Relaxed structures from a DFT study of S at the coincidence interface of Mo(110) with Ru(0001)

They can include metastable forms and reference structures, such as a clean host or a free molecule. Learned potentials proposed many of the starting structures, and made any amorphous part.

A periodic cell (Mo90Ru64S), relaxed in r2SCAN with the first 31 atoms held:
155
Lattice="-5.4571 -7.7175 0 11.8238 -2.5725 0 -0.0549 -0.0776 21.9907" pbc="T T T"
Ru -0.762 -8.306 18.39
Ru -5.352 -7.652 18.4
Ru 6.519 -7.525 18.443
Ru 1.784 -7.045 18.424
Ru 4.373 -6.079 18.427
Ru -0.421 -5.485 18.424
Ru 6.842 -4.699 18.4
Ru 9.372 -3.754 18.443
Ru 4.514 -3.25 18.439
Ru -0.374 -2.723 18.427
Ru 2.247 -1.646 18.439
Ru 4.053 -8.742 18.524
Ru -2.884 -6.584 18.488
Ru 9.046 -6.485 18.524
Ru 7.026 -2.016 18.488
Ru 2.083 -4.283 18.559
Mo -3.232 -7.916 20.695
Mo 2.267 -7.928 20.73
Mo 4.991 -7.882 20.741
Mo 7.729 -7.918 20.704
Mo -0.415 -7.815 20.73
Mo 1.317 -5.367 20.724
Mo 6.768 -5.431 20.709
Mo -1.415 -5.324 20.73
Mo 4.039 -5.251 20.724
Mo 9.545 -5.314 20.741
Mo 0.518 -2.761 20.724
Mo 5.887 -2.788 20.695
Mo 11.262 -2.821 20.709
Mo 3.181 -2.73 20.727
Mo 8.598 -2.744 20.704
Mo 1.398 -9.106 0.935
Mo 4.12 -9.113 0.946
Mo 6.848 -9.116 0.938
Mo -2.247 -6.531 0.935
Mo 8.666 -6.538 0.944
Mo -0.417 -3.958 0.95
Mo 5.038 -3.956 0.938
Mo 7.755 -3.968 0.94
Mo 1.397 -1.38 0.942
Mo 4.132 -1.376 0.939
Mo 0.491 -6.524 0.967
Mo 3.212 -6.525 0.95
Mo 5.941 -6.539 0.951
Mo 2.309 -3.951 0.958
Mo 10.485 -3.965 0.951
Mo 6.854 -5.24 3.149
Mo -3.15 -7.809 3.16
Mo -0.423 -7.804 3.154
Mo 2.309 -7.809 3.155
Mo 5.036 -7.811 3.159
Mo 7.762 -7.812 3.155
Mo -1.336 -5.232 3.159
Mo 1.397 -5.23 3.159
Mo 4.131 -5.232 3.16
Mo 9.584 -5.237 3.16
Mo 0.488 -2.657 3.161
Mo 3.217 -2.657 3.158
Mo 5.945 -2.662 3.161
Mo 8.672 -2.668 3.155
Mo 11.4 -2.666 3.155
Mo 1.397 -9.088 5.367
Mo 4.132 -9.086 5.372
Mo 6.863 -9.092 5.375
Mo -2.246 -6.508 5.374
Mo 0.487 -6.503 5.369
Mo 3.221 -6.505 5.363
Mo 5.953 -6.517 5.375
Mo 8.668 -6.508 5.373
Mo -0.42 -3.93 5.379
Mo 2.31 -3.927 5.38
Mo 5.041 -3.935 5.371
Mo 7.768 -3.94 5.378
Mo 10.494 -3.942 5.384
Mo 1.398 -1.364 5.385
Mo 4.126 -1.36 5.383
Mo -3.15 -7.789 7.614
Mo -0.432 -7.783 7.553
Mo 2.323 -7.789 7.552
Mo 5.058 -7.805 7.565
Mo 7.77 -7.795 7.601
Mo -1.354 -5.189 7.572
Mo 1.405 -5.187 7.574
Mo 4.158 -5.198 7.564
Mo 6.863 -5.228 7.605
Mo 9.584 -5.219 7.601
Mo 11.398 -2.651 7.607
Mo 0.487 -2.636 7.618
Mo 3.228 -2.631 7.621
Mo 5.952 -2.648 7.601
Mo 8.678 -2.649 7.584
Mo 0.363 -6.418 9.646
Mo 3.324 -6.435 9.641
Mo 1.413 -9.141 9.74
Mo 4.166 -9.062 9.829
Mo 6.863 -9.096 9.821
Mo 5.965 -6.592 9.849
Mo -2.289 -6.486 9.84
Mo 8.711 -6.484 9.848
Mo 7.748 -3.935 9.818
Mo 10.401 -3.926 9.844
Mo 4.197 -1.263 9.821
Mo -0.377 -3.881 9.851
Mo 2.33 -3.908 9.855
Mo 5.023 -3.94 9.867
Mo 1.398 -1.383 9.868
S 1.853 -7.226 11.268
Ru 8.121 -7.793 12.028
Ru 8.612 -2.358 12.001
Ru -3.869 -7.85 12.102
Ru 0.964 -5.412 12.137
Ru 8.401 -4.99 12.149
Ru 3.655 -4.635 12.099
Ru 6.21 -3.449 12.083
Ru 1.255 -2.908 12.13
Ru 3.687 -1.953 12.106
Ru 5.726 -8.962 12.156
Ru 3.77 -7.35 12.217
Ru -1.364 -6.821 12.175
Ru 5.945 -6.018 12.213
Ru -1.29 -4.094 12.157
Ru -0.809 -1.316 12.202
Ru 0.666 -8.654 12.296
Ru 1.818 -7.091 14.207
Ru -0.483 -5.489 14.25
Ru 4.529 -3.287 14.249
Ru 4.089 -8.775 14.307
Ru -0.807 -8.271 14.269
Ru -5.432 -7.725 14.268
Ru 6.58 -7.576 14.259
Ru -2.952 -6.596 14.263
Ru 9.032 -6.475 14.29
Ru 4.335 -5.982 14.287
Ru 6.854 -4.814 14.283
Ru 2.048 -4.337 14.259
Ru 9.334 -3.718 14.257
Ru -0.283 -2.787 14.273
Ru 7.071 -2.132 14.29
Ru 2.205 -1.643 14.256
Ru 5.655 -8.853 16.349
Ru 0.867 -8.367 16.317
Ru -3.831 -7.895 16.315
Ru 8.14 -7.762 16.333
Ru 3.372 -7.294 16.339
Ru 5.923 -6.1 16.349
Ru 1.143 -5.629 16.28
Ru 6.105 -3.352 16.315
Ru 1.305 -2.935 16.339
Ru 3.799 -1.86 16.317
Ru -0.902 -1.282 16.348
Ru -1.369 -6.786 16.356
Ru 8.43 -5.022 16.352
Ru 3.621 -4.565 16.352
Ru -1.186 -4.076 16.351
Ru 8.623 -2.316 16.354

A periodic cell (Mo89Ru64S), relaxed in r2SCAN with the first 31 atoms held:
154
Lattice="-5.4571 -7.7175 0 11.8238 -2.5725 0 -0.0549 -0.0776 21.9907" pbc="T T T"
Ru -0.762 -8.306 18.39
Ru -5.352 -7.652 18.4
Ru 6.519 -7.525 18.443
Ru 1.784 -7.045 18.424
Ru 4.373 -6.079 18.427
Ru -0.421 -5.485 18.424
Ru 6.842 -4.699 18.4
Ru 9.372 -3.754 18.443
Ru 4.514 -3.25 18.439
Ru -0.374 -2.723 18.427
Ru 2.247 -1.646 18.439
Ru 4.053 -8.742 18.524
Ru -2.884 -6.584 18.488
Ru 9.046 -6.485 18.524
Ru 7.026 -2.016 18.488
Ru 2.083 -4.283 18.559
Mo -3.232 -7.916 20.695
Mo 2.267 -7.928 20.73
Mo 4.991 -7.882 20.741
Mo 7.729 -7.918 20.704
Mo -0.415 -7.815 20.73
Mo 1.317 -5.367 20.724
Mo 6.768 -5.431 20.709
Mo -1.415 -5.324 20.73
Mo 4.039 -5.251 20.724
Mo 9.545 -5.314 20.741
Mo 0.518 -2.761 20.724
Mo 5.887 -2.788 20.695
Mo 11.262 -2.821 20.709
Mo 3.181 -2.73 20.727
Mo 8.598 -2.744 20.704
Mo 1.379 -9.123 0.951
Mo 4.102 -9.128 0.959
Mo 6.83 -9.131 0.955
Mo 5.922 -6.555 0.966
Mo 8.648 -6.554 0.96
Mo -2.264 -6.548 0.951
Mo 0.474 -6.541 0.983
Mo 3.194 -6.541 0.967
Mo -0.431 -3.976 0.967
Mo 2.292 -3.969 0.972
Mo 5.02 -3.973 0.955
Mo 7.736 -3.983 0.955
Mo 10.466 -3.981 0.967
Mo 1.38 -1.397 0.955
Mo 4.113 -1.393 0.954
Mo -3.183 -7.841 3.187
Mo -0.455 -7.834 3.186
Mo 2.277 -7.841 3.191
Mo 4.998 -7.84 3.186
Mo 7.727 -7.844 3.187
Mo -1.371 -5.263 3.188
Mo 1.366 -5.264 3.193
Mo 4.097 -5.264 3.193
Mo 6.82 -5.273 3.183
Mo 9.549 -5.268 3.186
Mo 0.455 -2.69 3.19
Mo 3.185 -2.688 3.192
Mo 5.908 -2.693 3.188
Mo 8.635 -2.699 3.186
Mo 11.364 -2.698 3.18
Mo 1.344 -9.131 5.416
Mo 4.082 -9.14 5.412
Mo 6.8 -9.134 5.412
Mo -2.289 -6.553 5.412
Mo 0.44 -6.551 5.415
Mo 3.172 -6.555 5.424
Mo 5.899 -6.561 5.42
Mo 8.623 -6.558 5.414
Mo -0.463 -3.985 5.422
Mo 2.263 -3.979 5.425
Mo 4.991 -3.984 5.424
Mo 7.706 -3.985 5.42
Mo 10.438 -3.996 5.406
Mo 1.336 -1.409 5.415
Mo 4.08 -1.406 5.429
Mo -3.189 -7.867 7.598
Mo -0.473 -7.837 7.632
Mo 2.239 -7.84 7.637
Mo 4.932 -7.832 7.599
Mo -1.397 -5.269 7.65
Mo 1.347 -5.261 7.643
Mo 9.525 -5.28 7.61
Mo 8.604 -2.713 7.633
Mo 7.698 -7.869 7.658
Mo 4.069 -5.261 7.664
Mo 6.792 -5.3 7.659
Mo 0.426 -2.689 7.657
Mo 3.165 -2.692 7.661
Mo 5.881 -2.699 7.663
Mo 11.343 -2.689 7.698
S 6.785 -9.176 9.632
Mo 4.057 -9.101 9.825
Mo 5.919 -6.764 9.842
Mo 0.4 -6.584 9.826
Mo 1.367 -9.191 9.876
Mo -2.476 -6.546 9.873
Mo 3.166 -6.511 9.872
Mo 8.712 -6.48 9.897
Mo 10.271 -4.087 9.881
Mo -0.405 -3.991 9.88
Mo 2.242 -3.973 9.895
Mo 4.961 -3.993 9.903
Mo 7.649 -4.022 9.861
Mo 1.266 -1.385 9.875
Mo 4.073 -1.28 9.859
Ru 5.748 -8.891 12.014
Ru 1.181 -5.607 12.029
Ru 8.647 -2.353 12.032
Ru 0.832 -8.285 12.141
Ru -3.829 -7.898 12.147
Ru 8.157 -7.721 12.083
Ru -1.285 -6.806 12.113
Ru 5.893 -5.994 12.144
Ru 3.656 -4.584 12.134
Ru 6.195 -3.366 12.122
Ru 1.307 -2.891 12.137
Ru 3.431 -7.341 12.159
Ru 8.415 -5.001 12.179
Ru -1.208 -4.061 12.195
Ru 3.806 -1.932 12.165
Ru -0.778 -1.313 12.176
Ru 4.129 -8.755 14.232
Ru -0.711 -8.257 14.227
Ru -5.424 -7.675 14.23
Ru 6.568 -7.552 14.218
Ru 1.825 -7.066 14.222
Ru 4.326 -5.997 14.246
Ru -0.423 -5.49 14.23
Ru 7.066 -2.059 14.24
Ru 2.241 -1.617 14.239
Ru -2.92 -6.585 14.254
Ru 9.057 -6.474 14.286
Ru 6.85 -4.795 14.266
Ru 2.062 -4.333 14.271
Ru 9.358 -3.712 14.253
Ru 4.569 -3.278 14.264
Ru -0.248 -2.766 14.261
Ru 5.665 -8.839 16.335
Ru 0.885 -8.356 16.327
Ru -3.825 -7.883 16.301
Ru 8.144 -7.753 16.318
Ru 3.386 -7.297 16.338
Ru -1.346 -6.782 16.326
Ru 5.927 -6.095 16.334
Ru 1.157 -5.613 16.295
Ru 8.433 -5.011 16.342
Ru 3.636 -4.562 16.337
Ru 6.136 -3.334 16.305
Ru 1.322 -2.919 16.336
Ru 8.634 -2.289 16.312
Ru 3.821 -1.84 16.308
Ru -0.884 -1.264 16.33
Ru -1.166 -4.076 16.352

A slab (Mo90Ru64S), relaxed in r2SCAN with the first 31 atoms held:
155
Lattice="-5.4571 -7.7175 0 11.8238 -2.5725 0 0 0 32.57" pbc="T T F"
Ru -0.761 -8.306 12.695
Ru -5.352 -7.652 12.705
Ru 6.519 -7.525 12.748
Ru 1.785 -7.045 12.729
Ru 4.373 -6.079 12.733
Ru -0.421 -5.485 12.729
Ru 6.843 -4.699 12.705
Ru 9.372 -3.754 12.748
Ru 4.515 -3.25 12.744
Ru -0.373 -2.723 12.733
Ru 2.247 -1.647 12.744
Ru 4.053 -8.742 12.829
Ru -2.884 -6.584 12.793
Ru 9.047 -6.485 12.829
Ru 7.027 -2.016 12.793
Ru 2.083 -4.283 12.865
Mo -3.232 -7.916 15
Mo 2.268 -7.928 15.035
Mo 4.991 -7.882 15.046
Mo 7.729 -7.918 15.009
Mo -0.414 -7.815 15.035
Mo 1.317 -5.367 15.029
Mo 6.769 -5.432 15.014
Mo -1.415 -5.324 15.035
Mo 4.04 -5.251 15.029
Mo 9.545 -5.314 15.046
Mo 0.519 -2.761 15.029
Mo 5.887 -2.788 15
Mo 11.263 -2.821 15.014
Mo 3.182 -2.73 15.032
Mo 8.598 -2.745 15.009
Ru 5.663 -8.872 6.51
Ru 0.883 -8.382 6.509
Ru -3.888 -7.896 6.504
Ru 8.157 -7.74 6.501
Ru 3.388 -7.262 6.51
Ru -1.378 -6.782 6.509
Ru 5.892 -6.131 6.517
Ru 1.119 -5.647 6.506
Ru 8.392 -5.009 6.512
Ru 3.622 -4.539 6.5
Ru -1.158 -4.049 6.51
Ru 10.896 -3.88 6.517
Ru 6.125 -3.402 6.503
Ru 1.332 -2.921 6.5
Ru 8.626 -2.281 6.501
Ru 3.842 -1.798 6.5
Ru 4.069 -8.707 8.544
Ru -0.704 -8.227 8.517
Ru 6.582 -7.569 8.536
Ru 1.802 -7.082 8.524
Ru -2.963 -6.594 8.53
Ru 4.302 -5.974 8.529
Ru -0.46 -5.483 8.524
Ru 6.815 -4.826 8.519
Ru 2.04 -4.348 8.531
Ru -2.748 -3.888 8.544
Ru 9.312 -3.711 8.536
Ru 4.53 -3.246 8.519
Ru -0.248 -2.756 8.528
Ru 7.045 -2.096 8.53
Ru 2.246 -1.632 8.518
Ru -0.004 -0.004 8.519
Ru 5.652 -8.851 10.637
Ru 0.877 -8.368 10.634
Ru -3.839 -7.895 10.604
Ru 8.15 -7.75 10.628
Ru 3.374 -7.274 10.642
Ru -1.364 -6.781 10.634
Ru 5.911 -6.1 10.632
Ru 1.142 -5.616 10.607
Ru 8.412 -5.015 10.637
Ru 3.626 -4.55 10.639
Ru -1.166 -4.063 10.642
Ru 6.111 -3.354 10.604
Ru 1.317 -2.92 10.638
Ru 8.619 -2.291 10.628
Ru 3.819 -1.828 10.597
Ru -0.904 -1.281 10.632
Mo 6.79 -9.203 17.246
Mo -2.301 -6.621 17.243
Mo 7.7 -4.056 17.244
Mo 4.982 -4.045 17.247
Mo 1.342 -1.47 17.249
Mo 4.075 -1.465 17.244
Mo 6.799 -1.479 17.245
Mo 4.066 -9.199 17.253
Mo 0.434 -6.617 17.275
Mo 3.157 -6.614 17.259
Mo 5.886 -6.627 17.254
Mo 8.61 -6.625 17.256
Mo 10.43 -4.051 17.255
Mo -0.472 -4.048 17.258
Mo 2.251 -4.042 17.261
Mo -3.212 -7.905 19.472
Mo -0.478 -7.902 19.471
Mo 2.252 -7.911 19.474
Mo 4.977 -7.909 19.477
Mo 7.708 -7.913 19.468
Mo -1.394 -5.333 19.474
Mo 1.336 -5.336 19.481
Mo 4.067 -5.335 19.467
Mo 6.793 -5.339 19.47
Mo 9.529 -5.336 19.473
Mo 0.428 -2.758 19.471
Mo 3.162 -2.759 19.474
Mo 5.888 -2.76 19.47
Mo 8.615 -2.763 19.472
Mo 11.34 -2.765 19.469
Mo 1.339 -9.194 21.701
Mo 4.069 -9.194 21.709
Mo 6.793 -9.192 21.708
Mo -2.296 -6.623 21.706
Mo 0.429 -6.621 21.708
Mo 3.156 -6.621 21.707
Mo 5.893 -6.629 21.691
Mo 8.619 -6.624 21.704
Mo -0.48 -4.05 21.709
Mo 7.716 -4.054 21.692
Mo 2.239 -4.042 21.692
Mo 4.98 -4.049 21.701
Mo 10.433 -4.048 21.706
Mo 1.332 -1.47 21.702
Mo 4.059 -1.468 21.695
Mo -3.213 -7.902 23.947
Mo 2.248 -7.907 23.948
Mo 7.709 -7.911 23.946
Mo 4.079 -5.316 23.895
Mo 6.807 -5.342 23.937
Mo 9.529 -5.338 23.947
Mo 0.424 -2.759 23.947
Mo 3.147 -2.755 23.934
Mo 5.875 -2.78 23.894
Mo -0.472 -7.917 23.965
Mo 4.967 -7.9 23.966
Mo -1.375 -5.345 23.957
Mo 1.348 -5.338 23.965
Mo 8.606 -2.757 23.962
Mo 11.328 -2.75 23.958
Mo 4.976 -4.047 26.015
Mo 6.778 -9.185 26.075
Mo -2.284 -6.627 26.073
Mo 5.893 -6.618 26.061
Mo 8.634 -6.637 26.067
Mo 3.204 -6.543 26.092
Mo -0.469 -4.062 26.075
Mo 7.706 -4.057 26.061
Mo 2.247 -4.041 26.064
Mo 10.422 -4.033 26.076
Mo 6.749 -1.551 26.092
Mo 1.32 -1.458 26.064
Mo 4.061 -1.477 26.061
Mo 4.058 -9.191 26.153
Mo 0.44 -6.62 26.154
S 2.256 -7.914 27.795

A slab (Mo90Ru64S), relaxed in r2SCAN with the first 31 atoms held:
155
Lattice="-5.4571 -7.7175 0 11.8238 -2.5725 0 0 0 32.57" pbc="T T F"
Ru -0.761 -8.306 12.695
Ru -5.352 -7.652 12.705
Ru 6.519 -7.525 12.748
Ru 1.785 -7.045 12.729
Ru 4.373 -6.079 12.733
Ru -0.421 -5.485 12.729
Ru 6.843 -4.699 12.705
Ru 9.372 -3.754 12.748
Ru 4.515 -3.25 12.744
Ru -0.373 -2.723 12.733
Ru 2.247 -1.647 12.744
Ru 4.053 -8.742 12.829
Ru -2.884 -6.584 12.793
Ru 9.047 -6.485 12.829
Ru 7.027 -2.016 12.793
Ru 2.083 -4.283 12.865
Mo -3.232 -7.916 15
Mo 2.268 -7.928 15.035
Mo 4.991 -7.882 15.046
Mo 7.729 -7.918 15.009
Mo -0.414 -7.815 15.035
Mo 1.317 -5.367 15.029
Mo 6.769 -5.432 15.014
Mo -1.415 -5.324 15.035
Mo 4.04 -5.251 15.029
Mo 9.545 -5.314 15.046
Mo 0.519 -2.761 15.029
Mo 5.887 -2.788 15
Mo 11.263 -2.821 15.014
Mo 3.182 -2.73 15.032
Mo 8.598 -2.745 15.009
S 7.043 -2.097 4.931
Ru 0.828 -8.258 6.442
Ru 6.045 -3.507 6.437
Ru 8.772 -2.295 6.427
Ru 5.659 -8.886 6.507
Ru -3.879 -7.902 6.508
Ru 8.155 -7.727 6.502
Ru 3.418 -7.223 6.516
Ru -1.362 -6.784 6.503
Ru 5.905 -6.13 6.515
Ru 1.111 -5.661 6.503
Ru 8.429 -5.066 6.516
Ru 3.623 -4.53 6.498
Ru -1.168 -4.044 6.514
Ru 10.891 -3.869 6.512
Ru 1.353 -2.922 6.502
Ru 3.778 -1.786 6.506
Ru 4.068 -8.712 8.535
Ru -0.706 -8.225 8.515
Ru 6.586 -7.571 8.541
Ru 1.8 -7.083 8.517
Ru -2.962 -6.592 8.529
Ru 4.309 -5.969 8.534
Ru -0.46 -5.481 8.528
Ru 6.816 -4.824 8.512
Ru 2.04 -4.348 8.536
Ru -2.745 -3.896 8.55
Ru 9.314 -3.712 8.532
Ru 4.531 -3.245 8.513
Ru -0.241 -2.757 8.528
Ru 7.046 -2.097 8.542
Ru 2.237 -1.633 8.527
Ru -0.001 -0.006 8.524
Ru 5.648 -8.851 10.633
Ru 0.879 -8.369 10.628
Ru -3.84 -7.895 10.608
Ru 8.153 -7.752 10.633
Ru -1.363 -6.783 10.631
Ru 5.914 -6.096 10.631
Ru 1.145 -5.62 10.602
Ru 8.412 -5.015 10.649
Ru 3.631 -4.549 10.636
Ru -1.165 -4.066 10.645
Ru 10.916 -3.854 10.628
Ru 6.112 -3.354 10.597
Ru 1.315 -2.92 10.644
Ru 8.62 -2.291 10.623
Ru 3.821 -1.833 10.609
Ru 3.373 -7.275 10.653
Mo 1.342 -9.196 17.243
Mo 6.792 -9.203 17.245
Mo -2.302 -6.62 17.243
Mo 7.7 -4.056 17.245
Mo 4.983 -4.045 17.247
Mo 1.342 -1.47 17.248
Mo 4.076 -1.465 17.245
Mo 4.066 -9.199 17.253
Mo 0.434 -6.616 17.276
Mo 3.157 -6.613 17.258
Mo 5.887 -6.625 17.256
Mo 8.611 -6.625 17.253
Mo 10.431 -4.052 17.256
Mo -0.471 -4.047 17.258
Mo 2.252 -4.042 17.262
Mo -3.208 -7.907 19.474
Mo -0.478 -7.905 19.468
Mo 2.253 -7.911 19.474
Mo 4.978 -7.907 19.474
Mo 7.706 -7.911 19.47
Mo -1.393 -5.333 19.473
Mo 1.34 -5.335 19.479
Mo 4.069 -5.332 19.471
Mo 6.795 -5.339 19.468
Mo 9.526 -5.334 19.474
Mo 0.432 -2.76 19.473
Mo 3.162 -2.758 19.472
Mo 5.888 -2.763 19.474
Mo 8.613 -2.764 19.47
Mo 11.341 -2.766 19.468
Mo 1.338 -9.194 21.7
Mo 4.07 -9.194 21.702
Mo 6.796 -9.193 21.703
Mo -2.297 -6.623 21.7
Mo 0.43 -6.621 21.702
Mo 3.159 -6.621 21.706
Mo 5.886 -6.621 21.701
Mo 8.615 -6.621 21.703
Mo -0.479 -4.049 21.705
Mo 2.25 -4.048 21.703
Mo 4.98 -4.049 21.701
Mo 7.708 -4.049 21.703
Mo 10.435 -4.05 21.701
Mo 1.339 -1.474 21.701
Mo 4.068 -1.477 21.706
Mo -3.208 -7.907 23.945
Mo -0.48 -7.909 23.945
Mo 2.249 -7.908 23.945
Mo 4.978 -7.909 23.946
Mo 7.706 -7.907 23.943
Mo -1.389 -5.335 23.945
Mo 1.34 -5.333 23.946
Mo 4.068 -5.335 23.946
Mo 6.797 -5.335 23.946
Mo 9.525 -5.336 23.945
Mo 0.43 -2.763 23.946
Mo 3.159 -2.763 23.943
Mo 5.888 -2.762 23.946
Mo 8.615 -2.762 23.944
Mo 11.345 -2.762 23.946
Mo 1.34 -9.194 26.068
Mo 4.07 -9.193 26.069
Mo 6.796 -9.193 26.068
Mo -2.299 -6.621 26.067
Mo 0.43 -6.621 26.069
Mo 3.159 -6.621 26.067
Mo 5.889 -6.622 26.068
Mo 8.617 -6.62 26.069
Mo 2.248 -4.051 26.07
Mo -0.479 -4.048 26.067
Mo 4.977 -4.048 26.067
Mo 7.707 -4.05 26.068
Mo 10.434 -4.048 26.068
Mo 1.341 -1.477 26.067
Mo 4.069 -1.476 26.067

A slab (Mo89Ru64S), relaxed in r2SCAN with the first 31 atoms held:
154
Lattice="-5.4571 -7.7175 0 11.8238 -2.5725 0 0 0 32.57" pbc="T T F"
Ru -0.761 -8.306 12.695
Ru -5.352 -7.652 12.705
Ru 6.519 -7.525 12.748
Ru 1.785 -7.045 12.729
Ru 4.373 -6.079 12.733
Ru -0.421 -5.485 12.729
Ru 6.843 -4.699 12.705
Ru 9.372 -3.754 12.748
Ru 4.515 -3.25 12.744
Ru -0.373 -2.723 12.733
Ru 2.247 -1.647 12.744
Ru 4.053 -8.742 12.829
Ru -2.884 -6.584 12.793
Ru 9.047 -6.485 12.829
Ru 7.027 -2.016 12.793
Ru 2.083 -4.283 12.865
Mo -3.232 -7.916 15
Mo 2.268 -7.928 15.035
Mo 4.991 -7.882 15.046
Mo 7.729 -7.918 15.009
Mo -0.414 -7.815 15.035
Mo 1.317 -5.367 15.029
Mo 6.769 -5.432 15.014
Mo -1.415 -5.324 15.035
Mo 4.04 -5.251 15.029
Mo 9.545 -5.314 15.046
Mo 0.519 -2.761 15.029
Mo 5.887 -2.788 15
Mo 11.263 -2.821 15.014
Mo 3.182 -2.73 15.032
Mo 8.598 -2.745 15.009
Ru 5.663 -8.872 6.511
Ru 0.883 -8.382 6.51
Ru -3.888 -7.896 6.504
Ru 8.158 -7.74 6.501
Ru 3.388 -7.262 6.51
Ru -1.378 -6.782 6.51
Ru 5.893 -6.131 6.517
Ru 1.119 -5.647 6.506
Ru 8.392 -5.01 6.512
Ru 3.622 -4.539 6.501
Ru -1.158 -4.05 6.51
Ru 10.896 -3.881 6.517
Ru 6.125 -3.402 6.503
Ru 1.332 -2.921 6.5
Ru 8.626 -2.281 6.501
Ru 3.842 -1.798 6.5
Ru 4.069 -8.708 8.544
Ru -0.704 -8.227 8.518
Ru 6.582 -7.569 8.536
Ru 1.802 -7.083 8.524
Ru -2.963 -6.595 8.53
Ru 4.302 -5.974 8.529
Ru -0.46 -5.483 8.524
Ru 6.816 -4.827 8.519
Ru 2.04 -4.348 8.531
Ru -2.748 -3.888 8.544
Ru 9.313 -3.711 8.536
Ru 4.531 -3.246 8.519
Ru -0.248 -2.756 8.528
Ru 7.045 -2.096 8.53
Ru 2.247 -1.632 8.518
Ru -0.004 -0.004 8.519
Ru 5.652 -8.852 10.637
Ru 0.877 -8.368 10.634
Ru -3.838 -7.896 10.604
Ru 8.15 -7.75 10.628
Ru 3.374 -7.274 10.642
Ru -1.364 -6.782 10.634
Ru 5.911 -6.1 10.632
Ru 1.142 -5.616 10.607
Ru 8.412 -5.016 10.637
Ru 3.627 -4.55 10.639
Ru -1.166 -4.063 10.642
Ru 6.111 -3.355 10.604
Ru 1.318 -2.92 10.638
Ru 8.619 -2.291 10.629
Ru 3.819 -1.828 10.597
Ru -0.905 -1.282 10.632
Mo 6.792 -9.203 17.247
Mo -2.3 -6.623 17.238
Mo 7.7 -4.056 17.244
Mo 4.984 -4.047 17.25
Mo 1.34 -1.468 17.249
Mo 4.074 -1.465 17.247
Mo 6.799 -1.479 17.243
Mo 4.068 -9.2 17.254
Mo 0.432 -6.615 17.276
Mo 3.157 -6.615 17.259
Mo 5.883 -6.623 17.251
Mo 8.609 -6.627 17.256
Mo 10.43 -4.053 17.258
Mo -0.473 -4.048 17.257
Mo 2.251 -4.042 17.262
Mo -3.211 -7.905 19.479
Mo -0.478 -7.905 19.466
Mo 2.251 -7.91 19.472
Mo 4.979 -7.908 19.478
Mo 7.707 -7.909 19.459
Mo -1.398 -5.329 19.478
Mo 1.341 -5.335 19.479
Mo 4.068 -5.332 19.469
Mo 6.799 -5.342 19.474
Mo 9.53 -5.327 19.476
Mo 0.434 -2.759 19.473
Mo 3.161 -2.758 19.47
Mo 5.888 -2.762 19.473
Mo 8.612 -2.763 19.469
Mo 11.341 -2.765 19.476
Mo 1.34 -9.195 21.706
Mo 4.06 -9.19 21.698
Mo 6.79 -9.201 21.709
Mo -2.297 -6.628 21.695
Mo 0.432 -6.624 21.699
Mo 3.156 -6.622 21.705
Mo 5.88 -6.62 21.694
Mo 8.615 -6.617 21.717
Mo -0.475 -4.052 21.698
Mo 10.431 -4.053 21.701
Mo 2.248 -4.046 21.71
Mo 4.975 -4.048 21.698
Mo 7.704 -4.045 21.699
Mo 1.344 -1.48 21.7
Mo 4.066 -1.478 21.704
Mo -0.484 -7.913 23.942
Mo 2.246 -7.912 23.95
Mo 7.726 -7.874 23.916
Mo -1.373 -5.338 23.944
Mo 1.341 -5.334 23.944
Mo 4.064 -5.341 23.944
Mo 6.787 -5.318 23.945
Mo 9.532 -5.332 23.945
Mo 5.883 -2.759 23.942
Mo 8.643 -2.783 23.948
Mo 0.401 -2.741 23.949
Mo 11.355 -2.741 23.907
Mo -3.211 -7.906 23.957
Mo 4.977 -7.912 23.955
Mo 3.157 -2.767 23.951
Mo 8.591 -6.658 26.002
Mo -0.47 -4.105 26.048
Mo 7.652 -4.052 26.045
Mo 4.079 -9.246 26.069
Mo 6.833 -9.132 26.068
Mo -2.298 -6.654 26.052
Mo 0.406 -6.611 26.069
Mo 3.146 -6.631 26.062
Mo 5.854 -6.623 26.056
Mo 4.989 -4.072 26.074
Mo 2.219 -4.028 26.065
Mo 1.279 -1.493 26.071
Mo 4.072 -1.491 26.064
Mo 6.816 -1.501 26.064
S 11.103 -3.11 27.257
